Relaxed structures: Pnma SrZnO2(100) on P63mc Al4SiC4(10-10)

2 cells of SrZnO2(100) on 1 of Al4SiC4(10-10), with [010] along [1-210]; the film is strained by −1.9% and −4.4% in the plane and +2.5% along its normal. The learned potential PET-MAD placed the film on the substrate, for up to three pairs of terminations. DFT then relaxed up to 6 Å on each side of the interface, with the rest of the substrate held and the rest of the film rigid, and the same atoms of each slab alone.

The strained slab of Pnma SrZnO2(100) alone (56 O, 28 Sr and 28 Zn atoms), relaxed in r2SCAN+rVV10:
112
Lattice="3.2699 0 0 0 21.6436 0 0 0 34.56" pbc="T T F"
Zn 0.541 8.757 6.849
O 2.176 9.813 6.758
Zn 0.541 19.579 6.849
O 2.176 20.635 6.759
Sr 0.541 0.827 7.526
Sr 0.541 11.649 7.526
O 0.539 7.448 8.129
O 0.539 18.27 8.129
O 2.176 2.016 8.708
O 2.176 12.838 8.708
Zn 0.54 6.036 9.387
Zn 0.54 16.858 9.387
Sr 2.175 8.578 9.602
Sr 2.175 19.4 9.602
O 0.54 10.476 9.749
O 0.54 21.298 9.749
O 2.175 5.095 9.893
O 2.175 15.916 9.893
Zn 2.175 0.65 10.201
Sr 0.54 3.228 10.246
Zn 2.175 11.472 10.201
Sr 0.54 14.05 10.246
O 0.54 7.407 11.035
O 0.54 18.229 11.035
O 2.174 1.834 11.696
O 2.174 12.656 11.696
Sr 2.175 6.061 12.395
Sr 2.175 16.883 12.395
Zn 0.54 8.631 12.526
Zn 0.54 19.453 12.526
O 0.54 4.209 12.766
O 0.54 15.03 12.766
O 2.175 9.621 12.891
O 2.175 20.442 12.891
Sr 0.539 0.671 13.242
Zn 2.175 3.234 13.16
Sr 0.539 11.493 13.242
Zn 2.175 14.056 13.16
O 0.54 7.24 13.967
O 0.54 18.062 13.967
O 2.173 2.033 14.661
O 2.173 12.854 14.661
Sr 2.175 8.597 15.384
Sr 2.175 19.419 15.384
Zn 0.539 6.032 15.464
Zn 0.539 16.854 15.464
O 0.539 10.471 15.725
O 0.539 21.293 15.725
O 2.174 5.06 15.867
O 2.174 15.882 15.867
Zn 2.174 0.622 16.125
Zn 2.174 11.444 16.125
Sr 0.539 3.187 16.209
Sr 0.539 14.009 16.209
O 0.539 7.44 16.932
O 0.539 18.262 16.932
O 2.175 1.826 17.626
O 2.175 12.648 17.626
Sr 2.174 6.083 18.35
Zn 0.54 8.646 18.432
Sr 2.174 16.904 18.35
Zn 0.54 19.468 18.432
O 0.54 4.209 18.7
O 0.54 15.03 18.7
O 2.175 9.621 18.824
O 2.175 20.442 18.824
Zn 2.175 3.234 19.093
Zn 2.175 14.056 19.093
Sr 0.539 0.671 19.176
Sr 0.539 11.493 19.176
O 0.54 7.24 19.9
O 0.54 18.062 19.9
O 2.173 2.033 20.595
O 2.173 12.854 20.595
Sr 2.175 8.597 21.318
Sr 2.175 19.419 21.318
Zn 0.539 6.032 21.398
Zn 0.539 16.854 21.398
O 0.539 10.471 21.659
O 0.539 21.293 21.659
O 2.174 5.06 21.8
O 2.174 15.882 21.8
Zn 2.174 0.622 22.059
Zn 2.174 11.444 22.059
Sr 0.538 3.198 22.176
Sr 0.538 14.02 22.176
O 0.538 7.436 22.853
O 0.538 18.257 22.853
O 2.172 1.856 23.527
O 2.172 12.678 23.527
Sr 2.175 6.044 24.327
Sr 2.175 16.866 24.327
Zn 0.542 8.615 24.352
Zn 0.542 19.437 24.352
O 0.54 4.173 24.677
O 0.54 14.995 24.677
O 2.176 9.615 24.78
O 2.176 20.436 24.78
Sr 0.539 0.698 24.981
Sr 0.539 11.52 24.981
Zn 2.176 3.237 25.192
Zn 2.176 14.059 25.192
O 0.541 7.259 25.848
O 0.541 18.081 25.848
O 2.17 1.826 26.439
O 2.17 12.648 26.439
Sr 2.178 8.451 27.038
Sr 2.178 19.273 27.038
Zn 2.179 0.507 27.712
Zn 2.179 11.328 27.712
O 0.542 10.274 27.804
O 0.542 21.096 27.804

The interface (64 Al, 64 C, 56 O, 16 Si, 28 Sr and 28 Zn atoms), relaxed in r2SCAN+rVV10:
256
Lattice="3.2699 0 0 0 21.6436 0 0 0 57.6" pbc="T T F"
C 3.266 11.26 6.641
Al 3.267 9.301 6.662
Al 3.267 13.108 6.94
Al 3.265 4.296 7.087
C 3.268 6.148 7.14
C 1.633 8.721 7.477
Al 1.631 11.005 7.632
C 1.635 19.44 7.592
Al 1.634 21.414 7.57
Si 1.633 6.824 7.714
C 1.632 3.312 7.822
C 1.633 14.046 7.812
Si 1.633 17.735 8.021
C 3.269 0.304 8.374
Al 3.269 2.263 8.552
Al 3.268 15.06 8.622
Al 3.269 19.76 8.59
C 3.267 17.047 8.702
Al 1.634 9.031 9.461
Al 1.636 4.339 9.607
C 1.633 11.206 9.56
Al 1.636 13.099 9.639
C 1.635 6.318 9.681
Al 3.268 0.038 10.407
C 3.269 3.289 10.544
Si 3.269 6.875 10.545
C 3.268 8.739 10.468
Al 3.268 10.827 10.503
C 3.268 19.523 10.493
C 3.268 14.152 10.564
Si 3.268 17.68 10.62
C 1.633 0.391 11.376
Al 1.635 2.327 11.439
Al 1.633 15.107 11.48
C 1.634 17.078 11.483
Al 1.633 19.899 11.454
Al 0 4.308 12.397
C 0 6.264 12.397
Al 0 9.041 12.397
C 0 11.232 12.397
Al 0 13.139 12.397
Al 1.635 0.054 13.341
C 1.635 3.329 13.341
Si 1.635 6.856 13.341
C 1.635 8.715 13.341
Al 1.635 10.876 13.341
C 1.635 14.151 13.341
Si 1.635 17.678 13.341
C 1.635 19.537 13.341
C 0 0.411 14.284
Al 0 2.317 14.284
Al 0 15.13 14.284
C 0 17.085 14.284
Al 0 19.863 14.284
Al 1.635 4.308 15.228
C 1.635 6.264 15.228
Al 1.635 9.041 15.228
C 1.635 11.232 15.228
Al 1.635 13.139 15.228
Al 0 0.054 16.172
C 0 3.329 16.172
Si 0 6.856 16.172
C 0 8.715 16.172
Al 0 10.876 16.172
C 0 14.151 16.172
Si 0 17.678 16.172
C 0 19.537 16.172
C 1.635 0.411 17.116
Al 1.635 2.317 17.116
Al 1.635 15.13 17.116
C 1.635 17.085 17.116
Al 1.635 19.863 17.116
Al 0 4.308 18.06
C 0 6.264 18.06
Al 0 9.041 18.06
C 0 11.232 18.06
Al 0 13.139 18.06
Al 1.635 0.054 19.004
C 1.635 3.329 19.004
Si 1.635 6.856 19.004
C 1.635 8.715 19.004
Al 1.635 10.876 19.004
C 1.635 14.151 19.004
Si 1.635 17.678 19.004
C 1.635 19.537 19.004
C 0 0.411 19.948
Al 0 2.317 19.948
Al 0 15.13 19.948
C 0 17.085 19.948
Al 0 19.863 19.948
Al 1.635 4.308 20.892
C 1.635 6.264 20.892
Al 1.635 9.041 20.892
C 1.635 11.232 20.892
Al 1.635 13.139 20.892
Al 0 0.054 21.836
C 0 3.329 21.836
Si 0 6.856 21.836
C 0 8.715 21.836
Al 0 10.876 21.836
C 0 14.151 21.836
Si 0 17.678 21.836
C 0 19.537 21.836
C 1.635 0.411 22.78
Al 1.635 2.317 22.78
Al 1.635 15.13 22.78
C 1.635 17.085 22.78
Al 1.635 19.863 22.78
Al 0 4.286 23.68
C 0 6.256 23.684
Al 0 9.072 23.73
Al 0 13.148 23.722
C 0 11.205 23.793
C 1.635 3.336 24.585
Si 1.635 6.85 24.564
C 1.635 14.094 24.595
Si 1.634 17.705 24.626
Al 1.635 0.025 24.704
C 1.635 8.696 24.696
C 1.635 19.581 24.742
Al 1.635 10.847 24.759
Al 0 2.318 25.547
C 3.269 17.111 25.452
Al 0 15.128 25.58
C 0 0.414 25.708
Al 0 19.915 25.786
C 1.635 6.222 26.444
Al 1.635 4.224 26.512
Al 1.635 13.08 26.542
Al 1.635 8.93 26.616
C 1.635 11.103 26.772
Si 0 6.886 27.173
C 0 3.274 27.343
C 0 14.043 27.294
Si 0 17.562 27.351
C 0 8.607 27.615
Al 0 10.613 27.612
Al 0 0.504 27.662
C 0 19.467 27.741
C 1.635 16.876 28.037
Al 1.635 14.935 28.216
Al 1.635 20.163 28.446
Al 1.635 2.606 28.533
C 1.635 0.552 28.725
O 1.635 14.53 29.989
O 1.635 3.314 30.105
Sr 0 16.762 30.279
Sr 0 5.086 30.395
Zn 0 13.581 30.592
Zn 1.636 1.188 30.739
O 1.635 6.668 31.3
O 1.635 17.956 31.481
O 0 1.371 31.882
O 0 12.548 32.067
Sr 0 8.215 32.56
O 0 15.558 32.942
Zn 1.635 16.587 32.9
Sr 0 19.151 32.901
Zn 1.635 5.677 32.952
O 0 4.606 33.082
O 1.635 9.977 33.188
Zn 0 11.047 33.348
Sr 1.635 2.768 33.45
Zn 0 0.239 33.521
Sr 1.635 13.641 33.544
O 1.635 20.861 33.496
O 1.635 7.093 34.256
O 1.635 17.874 34.363
O 0 1.579 34.931
O 0 12.33 34.934
Sr 0 5.793 35.74
Zn 1.635 8.415 35.659
Zn 1.635 19.221 35.745
Sr 0 16.601 35.763
O 1.635 3.92 36.013
O 1.635 14.742 36.013
O 0 9.332 36.138
O 0 20.154 36.138
Zn 0.001 2.946 36.407
Zn 0.001 13.768 36.407
Sr 1.635 0.383 36.489
Sr 1.635 11.204 36.489
O 1.635 6.952 37.214
O 1.635 17.773 37.214
O 3.269 1.744 37.909
O 3.269 12.566 37.909
Sr 0 8.309 38.631
Sr 0 19.13 38.631
Zn 1.635 5.743 38.711
Zn 1.635 16.565 38.711
O 1.635 10.183 38.972
O 1.635 21.004 38.972
O 3.269 4.771 39.114
O 3.269 15.593 39.114
Zn 0 0.334 39.373
Zn 0 11.156 39.373
Sr 1.635 2.899 39.456
Sr 1.635 13.72 39.456
O 1.635 7.151 40.179
O 1.635 17.973 40.179
O 0.001 1.538 40.873
O 0.001 12.359 40.873
Sr 0 5.794 41.597
Sr 0 16.616 41.597
Zn 1.635 8.358 41.679
Zn 1.635 19.18 41.679
O 1.635 3.92 41.947
O 1.635 14.742 41.947
O 0 9.332 42.071
O 0 20.154 42.071
Zn 0.001 2.946 42.34
Zn 0.001 13.768 42.34
Sr 1.635 0.383 42.423
Sr 1.635 11.204 42.423
O 1.635 6.952 43.147
O 1.635 17.773 43.147
O 3.269 1.744 43.842
O 3.269 12.566 43.842
Zn 1.635 5.743 44.645
Sr 0 8.309 44.565
Zn 1.635 16.565 44.645
Sr 0 19.13 44.565
O 1.635 10.183 44.906
O 1.635 21.004 44.906
O 3.269 4.771 45.047
O 3.269 15.593 45.047
Zn 0 0.334 45.306
Sr 1.634 2.915 45.334
Zn 0 11.156 45.306
Sr 1.634 13.737 45.334
O 1.634 7.162 46.078
O 1.634 17.983 46.078
O 3.268 1.617 46.758
O 3.268 12.439 46.758
Sr 3.269 5.891 47.537
Sr 3.269 16.713 47.537
Zn 1.636 8.438 47.621
Zn 1.636 19.26 47.621
O 0.001 9.513 47.701
O 0.001 20.335 47.701
O 1.637 3.953 48.084
O 1.637 14.775 48.084
Zn 0.003 2.944 48.173
Zn 0.003 13.766 48.173
Sr 1.635 0.389 48.326
Sr 1.635 11.21 48.326
O 1.631 7.027 48.939
O 1.631 17.849 48.939
O 0.002 1.783 49.767
O 0.002 12.605 49.767
Zn 1.644 6.053 50.465
Zn 1.644 16.875 50.465
Sr 1.639 3.189 50.767
Sr 1.639 14.011 50.767
O 0.005 5.05 50.945
O 0.005 15.872 50.945

The strained slab of Pnma SrZnO2(100) alone (56 O, 28 Sr and 28 Zn atoms), relaxed in r2SCAN+rVV10:
112
Lattice="3.2699 0 0 0 21.6436 0 0 0 34.56" pbc="T T F"
O 1.636 3.543 6.838
O 1.636 14.365 6.838
Sr 0 5.421 7.081
Sr 0 16.243 7.081
Zn 0.001 2.552 7.337
Zn 0.001 13.373 7.337
O 1.635 6.878 8.013
O 1.635 17.7 8.013
O 3.269 1.587 8.87
O 3.269 12.409 8.87
Sr 0 8.278 9.431
Sr 0 19.1 9.431
O 0 4.701 9.619
Zn 1.635 5.731 9.644
O 0 15.523 9.619
Zn 1.635 16.553 9.644
Zn 0 0.215 10.241
Sr 1.635 2.795 10.247
O 1.635 9.95 10.168
Zn 0 11.037 10.241
Sr 1.635 13.617 10.247
O 1.635 20.772 10.168
O 1.635 7.083 11.011
O 1.635 17.905 11.011
O 3.269 1.56 11.707
O 3.269 12.382 11.707
Zn 1.635 8.481 12.373
Zn 1.635 19.303 12.373
Sr 0 5.842 12.519
Sr 0 16.664 12.519
O 1.635 3.965 12.753
O 1.635 14.787 12.753
O 3.269 9.377 12.878
O 3.269 20.199 12.878
Zn 0 2.991 13.147
Zn 0 13.813 13.147
Sr 1.634 0.428 13.229
Sr 1.634 11.249 13.229
O 1.635 6.997 13.954
O 1.635 17.819 13.954
O 3.268 1.789 14.649
O 3.268 12.611 14.649
Sr 3.269 8.354 15.371
Sr 3.269 19.175 15.371
Zn 1.634 5.788 15.451
Zn 1.634 16.61 15.451
O 1.634 10.228 15.712
O 1.634 21.049 15.712
O 3.269 4.816 15.854
O 3.269 15.638 15.854
Zn 3.269 0.379 16.113
Zn 3.269 11.201 16.113
Sr 1.634 2.944 16.197
Sr 1.634 13.765 16.197
O 1.634 7.196 16.919
O 1.634 18.018 16.919
O 0 1.583 17.613
O 0 12.404 17.613
Sr 3.269 5.839 18.338
Sr 3.269 16.661 18.338
Zn 1.635 8.403 18.419
Zn 1.635 19.225 18.419
O 1.635 3.965 18.687
O 1.635 14.787 18.687
O 3.269 9.377 18.811
O 3.269 20.199 18.811
Zn 0 2.991 19.08
Zn 0 13.813 19.08
Sr 1.634 0.428 19.163
Sr 1.634 11.249 19.163
O 1.635 6.997 19.887
O 1.635 17.819 19.887
O 3.268 1.789 20.582
O 3.268 12.611 20.582
Sr 3.269 8.354 21.305
Sr 3.269 19.175 21.305
Zn 1.634 5.788 21.385
Zn 1.634 16.61 21.385
O 1.634 10.228 21.646
O 1.634 21.049 21.646
O 3.269 4.816 21.787
O 3.269 15.638 21.787
Zn 3.269 0.379 22.046
Zn 3.269 11.201 22.046
Sr 1.633 2.96 22.075
Sr 1.633 13.782 22.075
O 1.633 7.207 22.818
O 1.633 18.028 22.818
O 3.268 1.662 23.498
O 3.268 12.484 23.498
Sr 3.268 5.936 24.277
Sr 3.268 16.758 24.277
Zn 1.636 8.483 24.361
O 0 9.558 24.441
Zn 1.636 19.305 24.361
O 0 20.38 24.441
O 1.636 3.998 24.824
O 1.636 14.82 24.824
Zn 0.002 2.989 24.913
Zn 0.002 13.811 24.913
Sr 1.635 0.434 25.066
Sr 1.635 11.255 25.066
O 1.631 7.072 25.679
O 1.631 17.893 25.679
O 0.001 1.828 26.507
O 0.001 12.65 26.507
Zn 1.643 6.098 27.205
Zn 1.643 16.92 27.205
Sr 1.639 3.234 27.507
Sr 1.639 14.056 27.507
O 0.004 5.095 27.685
O 0.004 15.917 27.685
